Relaxed structures: amorphous Fe58B27Cr9Co6

A learned potential made each cell by melting and quenching, and DFT then relaxed it at 0 K.

A cell of the glass, with its volume free (B26Co6Cr9Fe57), relaxed in r2SCAN:
98
Lattice="9.9928 0 0 0 9.9928 0 0 0 9.9928" pbc="T T T"
Fe 9.653 0.559 0.012
B 5.804 7.774 0.039
Fe 7.776 7.275 0.129
Fe 9.972 8.142 0.248
Fe 7.896 2.602 0.343
Cr 3.31 3.934 0.438
Fe 4.121 6.554 0.541
B 6.162 6.025 0.611
Fe 4.228 1.291 0.736
B 9.972 2.431 0.747
Fe 1.62 6.127 0.812
Fe 4.305 8.981 0.874
Fe 1.882 9.914 1.018
Co 9.326 5.962 1.623
B 2.665 1.937 1.724
B 2.684 7.945 1.675
Co 5.963 2.726 1.936
Fe 8.199 8.75 1.899
B 9.962 9.745 1.94
Fe 7.205 4.834 1.996
Fe 8.336 1.276 2.225
Fe 1.826 3.881 2.226
Co 4.845 5.061 2.222
Fe 6.142 7.446 2.243
Fe 9.363 3.678 2.265
Cr 5.941 0.238 2.413
Fe 0.849 1.61 2.538
Fe 0.677 7.863 2.505
B 4.145 7.849 2.662
Co 2.777 6.271 2.829
Fe 3.349 0.17 2.919
B 1.221 9.65 3.267
B 7.386 2.923 3.435
Fe 3.623 2.525 3.56
Fe 0.684 5.696 3.584
B 6.595 5.85 3.712
B 3.278 4.636 3.845
Cr 8.54 7.049 3.799
B 7.219 8.835 3.797
B 5.848 2.084 3.945
Fe 9.177 9.799 3.958
Fe 5.563 4.111 4.206
Fe 8.376 4.625 4.248
Cr 2.658 8.277 4.225
Fe 5.127 8.787 4.245
B 4.777 0.788 4.332
Fe 4.619 6.401 4.414
Fe 9.141 2.208 4.488
B 6.571 7.377 4.489
Cr 1.123 3.611 4.67
Fe 1.67 0.914 4.814
Fe 6.823 0.526 4.974
Fe 0.575 8.164 4.984
Fe 2.256 6.083 5.509
Fe 6.986 2.982 5.712
B 4.034 7.973 5.823
Cr 3.465 4.083 5.915
Fe 6.837 5.713 5.879
Co 8.287 8.544 5.895
Fe 4.852 2.094 5.976
Fe 9.803 6.083 5.959
Fe 3.733 0.012 6.086
B 0.369 2.363 6.395
Fe 6.087 8.019 6.454
Fe 8.562 1.261 6.588
Fe 8.934 3.921 6.571
Cr 0.596 0.13 6.747
Co 4.335 6.34 6.828
Fe 2.376 2.027 6.871
Fe 2.28 8.073 6.948
B 0.006 8 7.012
Fe 6.452 0.282 7.331
Fe 1.348 4.164 7.329
Fe 5.192 4.167 7.354
B 7.179 4.653 7.622
Fe 8.259 6.614 7.74
Fe 6.886 2.592 8.132
B 3.244 3.391 8.162
B 9.604 4.984 8.193
Fe 0.953 6.557 8.249
Cr 4.537 8.685 8.347
Fe 8.592 9.047 8.274
Fe 4.495 1.704 8.378
B 0.796 8.766 8.415
Fe 2.458 0.178 8.476
Fe 9.654 2.509 8.463
Fe 3.081 5.505 8.547
Fe 5.911 6.215 8.499
B 6.738 8.168 8.533
B 8.142 1.036 8.648
Fe 2.421 7.977 9.523
Fe 7.898 4.827 9.585
B 9.516 6.13 9.591
Fe 1.882 2.158 9.655
Fe 5.586 4.112 9.84
Fe 0.528 4.267 9.928
Cr 6.648 9.99 9.936
B 5.925 2.088 9.958

A cell of the glass, with its volume free (B28Co6Cr9Fe59), relaxed in r2SCAN:
102
Lattice="10.072 0 0 0 10.072 0 0 0 10.072" pbc="T T T"
Fe 1.308 7.553 0.148
Fe 5.933 8.533 0.345
Cr 8.918 8.597 0.279
Fe 1.308 4.865 0.446
Fe 3.057 2.552 0.485
Co 3.681 7.167 0.488
Fe 7.039 2.725 0.648
Fe 9.389 3.695 0.633
B 3.46 4.908 0.594
Fe 3.419 9.699 0.74
Fe 5.558 5.908 0.811
Co 9.211 1.041 0.93
B 5.063 1.988 1.217
Fe 7.658 4.975 1.513
B 7.432 9.618 1.5
Fe 9.872 6.617 1.767
Fe 1.05 2.113 1.853
Fe 5.042 3.932 2.04
Fe 7.395 7.509 2.015
B 2.709 8.161 1.962
Fe 5.463 0.029 2.123
Fe 0.927 9.294 2.055
B 8.928 9.274 2.27
Fe 2.359 6.203 2.426
Co 2.667 3.949 2.485
Cr 4.807 7.614 2.575
Cr 3.542 1.693 2.678
Fe 8.548 2.811 2.798
Fe 0.376 4.395 2.849
B 6.257 5.876 2.829
Cr 6.28 2.203 3.021
B 1.721 0.723 3.389
Fe 3.302 9.451 3.44
Fe 9.666 0.816 3.544
Fe 4.426 5.386 3.648
B 0.479 6.248 3.648
Fe 7.318 9.666 3.637
Fe 8.434 5.789 3.654
Co 9.262 8.076 3.886
Fe 1.61 7.893 3.972
B 5.295 9.009 4.054
Fe 6.533 4.288 4.319
Fe 1.49 2.575 4.395
Co 5.033 0.852 4.529
Fe 6.585 7.165 4.509
B 2.99 1.061 4.709
Fe 3.937 3.151 4.7
Fe 2.081 5.26 4.754
Fe 7.575 1.64 4.986
Cr 9.18 3.711 5.02
Cr 4.001 7.34 4.952
B 5.763 2.61 5.327
Fe 1.19 9.99 5.323
B 10.04 1.676 5.539
B 4.021 5.056 5.624
B 7.835 5.375 5.604
Fe 0.023 6.123 5.626
B 0.091 8.201 5.673
Fe 8.802 9.784 5.809
Fe 6.317 9.391 5.905
Fe 8.224 7.382 6.238
Fe 3.595 9.613 6.182
B 2.705 4.089 6.362
Fe 5.916 5.777 6.403
Fe 1.993 7.71 6.356
B 8.861 2.214 6.631
Fe 2.481 1.921 6.665
Fe 7.114 3.42 6.698
Cr 0.591 3.536 6.839
Fe 5.015 1.476 6.93
B 6.303 7.69 6.959
B 4.469 7.756 6.997
Fe 4.766 3.809 7.229
Fe 3.439 6.015 7.276
B 1.777 9.637 7.341
Co 8.744 5.054 7.396
Fe 0.212 0.918 7.509
Fe 7.352 0.917 7.48
Fe 0.058 8.404 7.808
Fe 1.02 6.061 7.999
B 7.409 6.553 8.039
Cr 5.234 9.39 8.193
Fe 7.597 8.615 8.293
B 3.697 2.431 8.434
Fe 2.535 4.1 8.521
Fe 2.932 8.21 8.486
Fe 2.964 0.58 8.606
B 6.47 2.58 8.561
Fe 5.454 6.965 8.647
Cr 8.697 2.619 8.705
B 0.151 4.294 8.793
B 9.056 0.106 8.9
Fe 6.888 4.733 9.018
B 4.31 5.4 9.095
Fe 1.002 2.35 9.333
B 2.626 6.097 9.283
Fe 5.079 1.224 9.465
Fe 9.159 6.121 9.558
Fe 4.936 3.595 9.701
Fe 1.013 9.933 9.686
Fe 7.239 0.539 9.803
B 7.254 6.948 9.85

A cell of the glass, with its volume free (B26Co6Cr9Fe57), relaxed in r2SCAN:
98
Lattice="9.9838 0 0 0 9.9838 0 0 0 9.9838" pbc="T T T"
Fe 3.745 1.491 0.082
Fe 0.76 6.601 0.213
Fe 9.273 1.357 0.393
Fe 8.128 6.474 0.449
Fe 1.456 2.839 0.453
Fe 7.636 8.999 0.684
Fe 3.521 3.833 0.816
Fe 0.325 8.91 0.811
Fe 7.412 2.992 0.984
Fe 5.734 5.033 1.164
B 1.229 4.848 1.263
Cr 3.169 6.073 1.4
B 2.093 7.869 1.525
Cr 5.599 0.812 1.618
Co 3.11 9.648 1.619
B 5.246 2.988 1.733
B 7.821 0.847 1.756
Fe 5.019 8.195 1.813
Fe 1.263 1.089 1.945
Fe 9.059 5.153 2.346
Fe 3.305 1.989 2.531
Fe 9.274 2.697 2.499
Fe 6.932 6.615 2.649
Fe 9.079 7.812 2.573
Fe 1.089 6.509 2.726
B 1.232 8.894 2.694
B 4.699 6.259 2.866
Fe 6.776 3.958 3.145
Fe 1.775 4.064 3.103
Fe 4.279 4.264 3.126
Fe 7.001 9.126 3.066
Cr 9.363 0.249 3.177
B 5.175 2.388 3.405
Fe 7.121 1.655 3.456
B 3.01 5.757 3.547
Cr 3.163 7.823 3.506
B 5.359 7.596 3.797
Fe 4.819 9.793 3.974
Fe 2.244 0.26 4.055
B 7.712 5.332 4.239
Fe 0.933 2.166 4.26
B 8.674 8.728 4.501
Co 9.365 4.118 4.627
Fe 9.125 6.64 4.623
B 8.853 1.85 4.683
Co 5.77 5.656 4.735
Fe 0.797 8.342 4.678
B 5.317 3.648 4.771
Cr 3.36 2.609 4.938
Fe 1.545 6.003 5.002
Fe 7.483 0.278 5.318
Fe 6.827 7.837 5.269
Fe 5.448 1.674 5.363
B 4.616 7.702 5.365
Fe 7.354 3.159 5.547
Fe 3.598 5.057 5.687
Fe 9.976 0.295 5.785
Co 2.875 8.811 5.761
B 3.812 0.576 5.876
B 9.89 2.477 6.046
Fe 1.485 3.776 6.145
B 9.939 5.407 6.225
Fe 7.728 5.729 6.38
B 0.449 7.08 6.421
Fe 1.958 1.329 6.53
Co 8.849 8.326 6.523
Cr 5.368 9.312 6.757
B 6.473 1.254 7.018
Cr 5.347 3.988 6.981
Fe 5.489 6.524 7.015
Fe 8.429 1.644 7.13
Fe 3.216 7.135 7.124
B 7.444 9.773 7.333
Fe 9.04 3.997 7.404
Fe 4.48 1.676 7.614
Cr 1.574 5.612 7.775
B 6.963 2.844 7.853
Fe 1.014 8.295 8.043
Fe 3.233 9.635 7.98
Fe 9.236 6.321 8.165
Fe 7.204 7.869 8.238
Cr 0.491 2.325 8.291
Co 2.982 3.543 8.292
B 4.717 7.897 8.324
B 2.568 1.64 8.448
Fe 9.169 9.818 8.52
Fe 7.024 4.994 8.77
Fe 4.153 5.538 8.887
B 8.285 2.745 8.985
Fe 6.923 1.007 9.152
B 9.196 7.95 9.369
Fe 1.498 0.341 9.479
Fe 5.479 3.1 9.466
Fe 5.08 9.418 9.626
B 2.083 4.904 9.719
Fe 3.047 7.84 9.665
Fe 9.476 4.282 9.938
Fe 5.76 7.025 9.923

A cell of the glass, with its volume free (B28Co6Cr9Fe59), relaxed in r2SCAN:
102
Lattice="10.085 0 0 0 10.085 0 0 0 10.085" pbc="T T T"
Fe 0.678 3.242 0.077
Fe 7.964 2.404 0.257
Fe 3.645 2.202 0.402
B 8.841 4.281 0.539
B 5.854 2.96 0.618
Cr 6.683 5.058 0.73
Fe 7.286 7.593 0.779
Fe 9.961 1.252 0.907
B 2.763 4.127 0.854
B 5.338 9.058 0.863
Co 3.383 8.138 0.967
Fe 1.587 9.81 1.543
Fe 3.953 0.25 1.741
Fe 1.194 7.288 1.749
Fe 9.189 9.085 1.73
Cr 9.04 5.945 1.923
Fe 3.666 5.868 2
Fe 2.004 2.472 2.144
Fe 4.624 3.716 2.065
Co 1.335 4.893 2.188
Fe 5.807 1.683 2.274
Co 9.644 3.257 2.3
Fe 5.393 7.579 2.316
Fe 7.348 3.535 2.373
Co 8.269 1.148 2.492
Fe 6.72 9.518 2.505
B 0.447 8.809 3.176
B 2.658 0.724 3.274
B 3.906 2.144 3.428
Fe 7.667 7.249 3.374
Fe 0.474 0.887 3.492
Cr 5.909 5.43 3.465
B 2.195 6.325 3.465
Fe 2.43 8.622 3.577
Fe 3.057 4.134 3.896
B 8.686 2.508 3.999
Fe 0.155 6.9 4.011
Fe 4.66 0.251 4.067
Fe 4.094 7.009 4.084
Fe 8.427 4.784 4.216
Fe 8.681 9.306 4.159
B 2.26 2.118 4.303
Cr 5.765 3.032 4.382
B 1.263 5.135 4.441
Fe 0.524 3.202 4.647
Cr 7.077 0.973 4.713
Fe 6.086 8.503 4.884
Fe 2.538 0.304 5.35
B 3.859 8.737 5.312
B 6.665 4.657 5.392
Cr 0.596 9.004 5.388
Fe 2.227 6.769 5.542
Fe 4.451 5.011 5.567
Fe 8.452 7.295 5.742
Fe 3.829 2.446 5.766
Fe 9.632 1.177 5.871
Fe 8.044 3.089 5.926
Fe 9.979 5.124 6.075
B 4.28 7.19 6.078
Fe 6.279 6.492 6.152
B 5.89 2.084 6.275
Co 2.175 4.5 6.336
B 0.377 7.215 6.379
Fe 5.061 0.21 6.512
B 7.842 5.141 6.619
Fe 7.807 9.553 6.658
B 9.854 3.12 6.845
Fe 1.698 2.329 7.009
B 1.298 0.271 7.058
Fe 2.754 8.642 7.141
Fe 5.935 3.909 7.171
B 3.075 0.69 7.319
B 3.876 3.88 7.336
Fe 5.274 8.151 7.619
Fe 4.018 5.959 7.719
Fe 7.188 1.658 7.801
Fe 10 8.919 7.777
Fe 1.561 6.388 7.917
Fe 9.182 6.405 7.877
B 0.607 4.22 7.976
Fe 4.546 2.006 8.181
B 6.313 9.943 8.202
Fe 9.625 1.386 8.319
Cr 8.535 4.032 8.418
Co 7.538 7.935 8.394
Fe 6.619 5.772 8.483
Fe 2.483 3.897 8.779
B 3.422 7.616 8.807
B 6.422 3.182 9.083
Fe 4.061 9.702 9.131
Cr 1.903 1.028 9.209
Fe 1.67 8.406 9.49
B 6.166 8.9 9.513
Fe 4.637 4.431 9.585
Fe 8.144 9.962 9.635
B 8.412 5.863 9.816
Fe 0.384 5.471 9.855
Fe 5.117 7.074 9.894
B 0.133 9.703 9.87
Fe 2.699 6.036 10.01
Fe 9.561 7.683 9.957
Cr 5.964 0.891 10.063
